Relaxed structures from a DFT study of hexafluoroacetylacetone (enol) adsorbed on amorphous Al2O3 with 7.2 OH per nm²

They can include metastable forms and reference structures, such as a clean host or a free molecule. Learned potentials proposed many of the starting structures, and made any amorphous part.

A slab (Al36C5F6H16O63), relaxed in r2SCAN+rVV10 with the first 52 atoms held:
126
Lattice="10.3634 0 0 -0.0736 10.699 0 0 0 33" pbc="T T F"
H 0.559 4.656 5
H 9.607 0.713 5.199
H 5.632 10.403 5.731
O 0.467 5.129 5.829
O 9.748 10.666 5.761
H 9.216 6.821 6.071
O 5.081 10.394 6.52
H 5.85 3.325 6.611
H 1.074 0.032 6.696
O 8.667 6.339 6.703
O 9.895 2.857 6.856
O 7.309 9.059 6.923
O 7.394 1.112 7.008
O 5.21 2.731 7.013
O 2.407 3.369 7.13
Al 9.449 4.684 7.081
Al 1.776 5.05 7.104
O 2.843 6.349 7.106
Al 8.641 10.293 7.097
O 1.708 0.529 7.281
Al 1.059 2.227 7.485
Al 5.694 1.061 7.626
O 7.882 4.029 7.639
O 9.609 8.793 7.656
Al 5.698 9.097 7.78
Al 8.473 2.212 7.85
Al 8.071 7.673 7.858
O 3.776 9.044 8.201
Al 3.864 3.176 8.336
O 0.419 4.942 8.326
O 9.387 0.712 8.424
Al 3.141 7.388 8.432
O 4.031 1.361 8.509
O 6.329 7.542 8.528
Al 2.936 10.63 8.5
O 5.972 10.427 8.972
Al 6.879 4.149 9.114
O 0.801 2.328 9.245
O 5.134 4.168 9.174
Al 10.305 8.272 9.16
O 1.593 7.613 9.329
O 9.011 7.104 9.36
O 7.605 2.534 9.503
O 2.728 4.054 9.619
Al 0.226 0.58 9.739
O 4.096 6.629 9.674
Al 0.954 4.024 9.782
O 1.936 10.629 9.955
O 7.274 5.504 10.122
Al 5.875 6.843 10.183
O 9.971 9.604 10.252
Al 4.009 4.947 10.604
Al 5.902 10.125 10.645
Al 8.885 5.94 10.718
O 10.039 4.542 10.949
Al 8.039 1.819 11.082
Al 2.002 7.259 11.073
O 9.759 1.322 11.214
O 6.381 8.449 11.201
O 4.401 10.535 11.502
O 6.9 0.57 11.571
O 2.475 5.64 11.569
O 5.23 5.977 11.616
O 0.273 7.418 11.643
O 4.529 3.549 11.748
Al 2.565 10.387 11.681
Al 10.102 9.121 11.895
O 2.753 8.526 12.047
O 7.704 3.126 12.203
O 2.321 1.42 12.333
O 8.601 5.934 12.543
O 0.896 10.214 12.523
Al 0.421 1.194 12.706
Al 6.041 3.328 12.747
Al 3.513 2.583 12.829
Al 9.587 4.348 12.808
Al 7.073 8.478 12.883
Al 5.357 0.223 13.048
O 8.826 8.611 12.964
O 0.272 2.905 13.349
Al 2.259 5.343 13.313
Al 5.148 6.126 13.323
Al 9.972 7.009 13.397
O 5.101 1.907 13.491
O 0.534 5.476 13.524
H 1.223 3.26 13.631
O 2.608 3.717 13.788
O 6.498 7.138 13.845
O 6.645 9.989 13.782
O 9.45 0.883 13.94
O 6.031 4.682 13.869
O 3.502 6.547 13.87
Al 2.864 8.311 13.915
O 3.913 9.964 13.909
O 1.007 8.013 14.13
Al 7.573 5.614 14.338
O 8.66 4.137 14.409
Al 8.075 10.63 14.652
Al 9.223 2.495 14.843
H 3.919 10.003 14.883
O 8.97 6.8 14.966
H 0.884 8.275 15.051
H 8.682 7.678 15.333
O 7.698 1.535 15.415
O 2.987 8.589 15.681
O 8.515 9.366 15.771
H 6.909 1.846 15.864
H 9.459 6 16.061
H 0.8 2.721 16.167
O 7.02 5.58 16.161
O 10.227 2.538 16.263
H 3.147 7.843 16.259
H 8.937 9.61 16.596
F 5.472 3.019 16.758
O 10.009 5.529 16.829
C 7.064 4.731 17.081
F 4.705 4.995 17.217
C 5.692 4.151 17.485
C 9.497 4.629 17.573
C 8.174 4.224 17.744
F 1.383 4.038 18.1
H 8.007 3.471 18.5
C 0.156 4.135 18.609
F 5.624 3.807 18.775
F 10.184 2.971 19.16
F 0.2 5.057 19.596

A slab (Al36C5F6H16O63), relaxed in r2SCAN+rVV10 with the first 52 atoms held:
126
Lattice="10.3634 0 0 -0.0736 10.699 0 0 0 33" pbc="T T F"
H 0.559 4.656 5
H 9.607 0.713 5.199
H 5.632 10.403 5.731
O 0.467 5.129 5.829
O 9.748 10.666 5.761
H 9.216 6.821 6.071
O 5.081 10.394 6.52
H 5.85 3.325 6.611
H 1.074 0.032 6.696
O 8.667 6.339 6.703
O 9.895 2.857 6.856
O 7.309 9.059 6.923
O 7.394 1.112 7.008
O 5.21 2.731 7.013
O 2.407 3.369 7.13
Al 9.449 4.684 7.081
Al 1.776 5.05 7.104
O 2.843 6.349 7.106
Al 8.641 10.293 7.097
O 1.708 0.529 7.281
Al 1.059 2.227 7.485
Al 5.694 1.061 7.626
O 7.882 4.029 7.639
O 9.609 8.793 7.656
Al 5.698 9.097 7.78
Al 8.473 2.212 7.85
Al 8.071 7.673 7.858
O 3.776 9.044 8.201
Al 3.864 3.176 8.336
O 0.419 4.942 8.326
O 9.387 0.712 8.424
Al 3.141 7.388 8.432
O 4.031 1.361 8.509
O 6.329 7.542 8.528
Al 2.936 10.63 8.5
O 5.972 10.427 8.972
Al 6.879 4.149 9.114
O 0.801 2.328 9.245
O 5.134 4.168 9.174
Al 10.305 8.272 9.16
O 1.593 7.613 9.329
O 9.011 7.104 9.36
O 7.605 2.534 9.503
O 2.728 4.054 9.619
Al 0.226 0.58 9.739
O 4.096 6.629 9.674
Al 0.954 4.024 9.782
O 1.936 10.629 9.955
O 7.274 5.504 10.122
Al 5.875 6.843 10.183
O 9.971 9.604 10.252
Al 4.009 4.947 10.604
Al 5.902 10.125 10.644
Al 8.885 5.94 10.718
O 10.039 4.542 10.95
Al 8.039 1.819 11.082
Al 2.001 7.259 11.073
O 9.759 1.322 11.214
O 6.381 8.449 11.2
O 4.4 10.535 11.503
O 6.899 0.57 11.571
O 2.474 5.64 11.568
O 5.23 5.976 11.616
O 0.272 7.417 11.644
O 4.528 3.548 11.747
Al 2.564 10.387 11.681
Al 10.101 9.121 11.896
O 2.751 8.526 12.047
O 7.703 3.126 12.203
O 2.32 1.42 12.333
O 8.6 5.934 12.543
O 0.895 10.214 12.523
Al 0.42 1.194 12.707
Al 6.04 3.328 12.746
Al 3.512 2.583 12.83
Al 9.585 4.347 12.809
Al 7.072 8.478 12.882
Al 5.356 0.223 13.048
O 8.825 8.611 12.964
Al 2.258 5.342 13.313
Al 5.146 6.126 13.323
O 0.27 2.905 13.351
Al 9.971 7.009 13.398
O 5.1 1.907 13.491
O 0.532 5.476 13.525
H 1.221 3.26 13.634
O 2.608 3.717 13.789
O 6.496 7.138 13.843
O 6.644 9.989 13.782
O 9.448 0.884 13.941
O 6.029 4.682 13.867
O 3.501 6.548 13.87
Al 2.863 8.311 13.916
O 3.912 9.964 13.909
O 1.006 8.013 14.13
Al 7.57 5.615 14.335
O 8.657 4.138 14.409
Al 8.073 10.63 14.652
Al 9.219 2.495 14.844
H 3.917 10.003 14.884
O 8.968 6.799 14.967
H 0.885 8.271 15.053
H 8.68 7.678 15.334
O 7.694 1.534 15.414
O 2.985 8.589 15.682
O 8.513 9.366 15.771
H 6.905 1.843 15.863
H 9.445 6 16.067
H 0.788 2.734 16.177
O 7.011 5.587 16.156
O 10.217 2.538 16.268
H 3.146 7.842 16.258
H 8.935 9.608 16.597
F 5.45 3.026 16.718
O 9.987 5.528 16.843
C 7.043 4.731 17.07
F 4.683 4.999 17.186
C 5.665 4.151 17.456
C 9.47 4.625 17.58
C 8.146 4.218 17.739
F 1.351 4.034 18.122
H 7.972 3.461 18.489
C 0.121 4.128 18.621
F 5.586 3.796 18.742
F 10.146 2.962 19.166
F 0.157 5.046 19.613

A slab (Al36C5F6H16O63), relaxed in r2SCAN+rVV10 with the first 52 atoms held:
126
Lattice="10.3634 0 0 -0.0736 10.699 0 0 0 33" pbc="T T F"
H 0.559 4.656 5
H 9.607 0.713 5.199
H 5.632 10.403 5.731
O 0.467 5.129 5.829
O 9.748 10.666 5.761
H 9.216 6.821 6.071
O 5.081 10.394 6.52
H 5.85 3.325 6.611
H 1.074 0.032 6.696
O 8.667 6.339 6.703
O 9.895 2.857 6.856
O 7.309 9.059 6.923
O 7.394 1.112 7.008
O 5.21 2.731 7.013
O 2.407 3.369 7.13
Al 9.449 4.684 7.081
Al 1.776 5.05 7.104
O 2.843 6.349 7.106
Al 8.641 10.293 7.097
O 1.708 0.529 7.281
Al 1.059 2.227 7.485
Al 5.694 1.061 7.626
O 7.882 4.029 7.639
O 9.609 8.793 7.656
Al 5.698 9.097 7.78
Al 8.473 2.212 7.85
Al 8.071 7.673 7.858
O 3.776 9.044 8.201
Al 3.864 3.176 8.336
O 0.419 4.942 8.326
O 9.387 0.712 8.424
Al 3.141 7.388 8.432
O 4.031 1.361 8.509
O 6.329 7.542 8.528
Al 2.936 10.63 8.5
O 5.972 10.427 8.972
Al 6.879 4.149 9.114
O 0.801 2.328 9.245
O 5.134 4.168 9.174
Al 10.305 8.272 9.16
O 1.593 7.613 9.329
O 9.011 7.104 9.36
O 7.605 2.534 9.503
O 2.728 4.054 9.619
Al 0.226 0.58 9.739
O 4.096 6.629 9.674
Al 0.954 4.024 9.782
O 1.936 10.629 9.955
O 7.274 5.504 10.122
Al 5.875 6.843 10.183
O 9.971 9.604 10.252
Al 4.009 4.947 10.604
Al 5.885 10.122 10.644
Al 8.892 5.936 10.704
O 10.056 4.547 10.955
Al 8.016 1.814 11.088
Al 1.987 7.268 11.082
O 9.745 1.325 11.214
O 6.365 8.448 11.194
O 4.384 10.53 11.507
O 6.892 0.551 11.573
O 2.472 5.649 11.562
O 5.235 5.967 11.618
O 0.268 7.419 11.665
Al 2.547 10.389 11.688
O 4.51 3.571 11.776
Al 10.09 9.119 11.894
O 2.738 8.527 12.068
O 7.639 3.112 12.197
O 2.304 1.419 12.321
O 8.608 5.921 12.514
O 0.878 10.217 12.526
Al 0.402 1.196 12.713
Al 3.488 2.58 12.828
Al 6.011 3.33 12.784
Al 9.674 4.368 12.811
Al 7.057 8.509 12.877
O 8.807 8.608 12.944
Al 5.326 0.227 13.053
O 0.284 2.907 13.348
Al 2.257 5.354 13.302
Al 5.129 6.134 13.321
O 5.067 1.909 13.494
O 0.542 5.519 13.539
Al 9.956 7.049 13.471
H 1.268 3.256 13.651
O 2.574 3.723 13.763
O 6.481 7.145 13.805
O 6.603 9.994 13.79
O 9.418 0.895 13.945
O 6.05 4.712 13.917
O 3.489 6.549 13.871
Al 2.844 8.321 13.937
O 3.861 9.992 13.925
Al 7.64 5.637 14.1
O 0.986 8.057 14.188
O 8.659 4.145 14.362
Al 8.03 10.645 14.67
Al 9.166 2.5 14.798
O 8.846 6.752 14.943
H 3.905 10.037 14.897
H 0.811 8.391 15.079
H 8.56 7.606 15.344
O 7.627 1.578 15.351
O 3.08 8.521 15.704
O 8.452 9.388 15.777
H 6.891 1.853 15.901
O 10.223 2.583 16.216
H 3.268 7.733 16.214
H 9.282 9.572 16.239
H 1.211 2.148 16.326
O 2.272 2.231 16.413
O 0.659 10.421 16.389
F 4.982 2.406 16.453
H 10.257 3.464 16.6
C 2.951 1.452 17.189
C 1.485 10.124 17.244
F 0.576 7.919 17.273
C 4.269 2.12 17.572
C 2.682 0.203 17.663
C 1.235 8.813 18.028
F 4.056 3.275 18.209
F 5.047 1.357 18.346
H 3.32 10.448 18.336
F 2.345 8.228 18.493
F 0.454 9.095 19.088

A slab (Al36C5F6H16O63), relaxed in r2SCAN+rVV10 with the first 52 atoms held:
126
Lattice="10.3634 0 0 -0.0736 10.699 0 0 0 33" pbc="T T F"
H 0.559 4.656 5
H 9.607 0.713 5.199
H 5.632 10.403 5.731
O 0.467 5.129 5.829
O 9.748 10.666 5.761
H 9.216 6.821 6.071
O 5.081 10.394 6.52
H 5.85 3.325 6.611
H 1.074 0.032 6.696
O 8.667 6.339 6.703
O 9.895 2.857 6.856
O 7.309 9.059 6.923
O 7.394 1.112 7.008
O 5.21 2.731 7.013
O 2.407 3.369 7.13
Al 9.449 4.684 7.081
Al 1.776 5.05 7.104
O 2.843 6.349 7.106
Al 8.641 10.293 7.097
O 1.708 0.529 7.281
Al 1.059 2.227 7.485
Al 5.694 1.061 7.626
O 7.882 4.029 7.639
O 9.609 8.793 7.656
Al 5.698 9.097 7.78
Al 8.473 2.212 7.85
Al 8.071 7.673 7.858
O 3.776 9.044 8.201
Al 3.864 3.176 8.336
O 0.419 4.942 8.326
O 9.387 0.712 8.424
Al 3.141 7.388 8.432
O 4.031 1.361 8.509
O 6.329 7.542 8.528
Al 2.936 10.63 8.5
O 5.972 10.427 8.972
Al 6.879 4.149 9.114
O 0.801 2.328 9.245
O 5.134 4.168 9.174
Al 10.305 8.272 9.16
O 1.593 7.613 9.329
O 9.011 7.104 9.36
O 7.605 2.534 9.503
O 2.728 4.054 9.619
Al 0.226 0.58 9.739
O 4.096 6.629 9.674
Al 0.954 4.024 9.782
O 1.936 10.629 9.955
O 7.274 5.504 10.122
Al 5.875 6.843 10.183
O 9.971 9.604 10.252
Al 4.009 4.947 10.604
Al 5.894 10.112 10.638
Al 8.89 5.934 10.705
O 10.067 4.56 10.96
Al 8.009 1.816 11.093
Al 1.989 7.262 11.076
O 9.74 1.325 11.209
O 6.379 8.444 11.191
O 4.393 10.522 11.491
O 6.893 0.539 11.578
O 2.482 5.651 11.574
O 5.228 5.979 11.624
O 0.282 7.43 11.676
Al 2.556 10.409 11.691
O 4.51 3.573 11.771
Al 10.1 9.128 11.891
O 2.733 8.537 12.046
O 7.61 3.115 12.181
O 2.308 1.431 12.324
O 8.624 5.93 12.517
O 0.876 10.23 12.548
Al 0.386 1.217 12.715
Al 3.49 2.594 12.835
Al 6.002 3.332 12.792
Al 9.702 4.388 12.827
Al 7.071 8.508 12.875
O 8.823 8.613 12.946
Al 5.35 0.228 13.029
O 0.323 2.936 13.307
Al 2.281 5.36 13.316
Al 5.13 6.149 13.329
O 5.059 1.896 13.482
Al 9.961 7.067 13.485
O 0.57 5.554 13.562
H 1.25 3.253 13.655
O 2.647 3.755 13.809
O 6.489 7.15 13.805
O 6.605 9.984 13.79
O 9.379 0.946 13.92
O 6.043 4.722 13.918
O 3.483 6.612 13.877
Al 2.839 8.357 13.887
O 3.806 9.979 13.901
Al 7.643 5.633 14.1
O 0.995 8.107 14.243
O 8.661 4.138 14.34
Al 8.036 10.65 14.671
H 3.747 10.407 14.79
Al 9.122 2.507 14.884
O 8.851 6.747 14.942
H 0.677 8.766 14.881
H 8.58 7.605 15.348
O 7.597 1.542 15.398
O 8.559 9.361 15.697
O 3.077 8.43 15.799
H 7.022 1.688 16.154
O 10.166 2.49 16.247
H 3.205 9.356 16.212
F 4.606 2.828 16.304
H 2.41 7.973 16.321
H 9.245 9.573 16.345
O 3.804 0.073 16.382
H 0.246 3.284 16.542
O 0.851 10.077 16.776
C 3.409 0.982 17.176
C 4.467 2.071 17.408
C 1.065 0.302 17.587
F 5.683 1.517 17.647
C 2.2 1.122 17.815
F 9.063 0.326 17.985
F 4.198 2.887 18.429
H 2.091 1.935 18.514
C 10.251 0.536 18.567
F 10.23 1.748 19.129
F 10.291 10.332 19.568
